Relaxed crystal structures

CrSb2 (Pnnm), relaxed in r2SCAN+rVV10:
{"group": "Pnnm", "cell": {"a": 6.027, "b": 6.917, "c": 3.318}, "sites": [["Cr", "2a", 0, 0, 0], ["Sb", "4g", 0.1778, 0.3646, 0]]}

Mn4Sb2Se (P42/nmc), relaxed in r2SCAN+rVV10:
{"group": "P4_2/nmc", "origin": 1, "cell": {"a": 4.358, "c": 18.316}, "sites": [["Mn", "4d", 0, 0.5, 0.0704], ["Mn", "4d", 0, 0.5, 0.2495], ["Sb", "4c", 0, 0, 0.3395], ["Se", "2a", 0, 0, 0]]}

KCrSe (P4/nmm), relaxed in r2SCAN+rVV10:
{"group": "P4/nmm", "origin": 1, "cell": {"a": 4.332, "c": 7.715}, "sites": [["Cr", "2a", 0, 0, 0], ["Se", "2c", 0, 0.5, 0.1985], ["K", "2c", 0, 0.5, 0.6503]]}

MnSb2Se4 (P-3m1), relaxed in r2SCAN+rVV10:
{"group": "P-3m1", "cell": {"a": 4.07, "c": 26.047}, "sites": [["Mn", "2d", "1/3", "2/3", 0.5326], ["Sb", "2d", "1/3", "2/3", 0.8841], ["Sb", "2d", "1/3", "2/3", 0.259], ["Se", "2d", "1/3", "2/3", 0.0574], ["Se", "2c", 0, 0, 0.1874], ["Se", "2d", "1/3", "2/3", 0.6826], ["Se", "2d", "1/3", "2/3", 0.4355]]}

Mn2Sb6Se11 (P-3m1), relaxed in r2SCAN+rVV10:
{"group": "P-3m1", "cell": {"a": 4.057, "c": 35.913}, "sites": [["Mn", "2d", "1/3", "2/3", 0.5235], ["Sb", "2d", "1/3", "2/3", 0.052], ["Sb", "2d", "1/3", "2/3", 0.7793], ["Sb", "2d", "1/3", "2/3", 0.3247], ["Se", "1a", 0, 0, 0], ["Se", "2d", "1/3", "2/3", 0.9054], ["Se", "2d", "1/3", "2/3", 0.178], ["Se", "2c", 0, 0, 0.2727], ["Se", "2d", "1/3", "2/3", 0.6327], ["Se", "2d", "1/3", "2/3", 0.453]]}

FeSbSe3 (R3m), relaxed in r2SCAN+rVV10:
{"group": "R3m", "cell": {"a": 3.942, "c": 28.55}, "sites": [["Fe", "3a", 0, 0, 0.6954], ["Sb", "3a", 0, 0, 0.5055], ["Se", "3a", 0, 0, -0.0005], ["Se", "3a", 0, 0, 0.7766], ["Se", "3a", 0, 0, 0.2279]]}
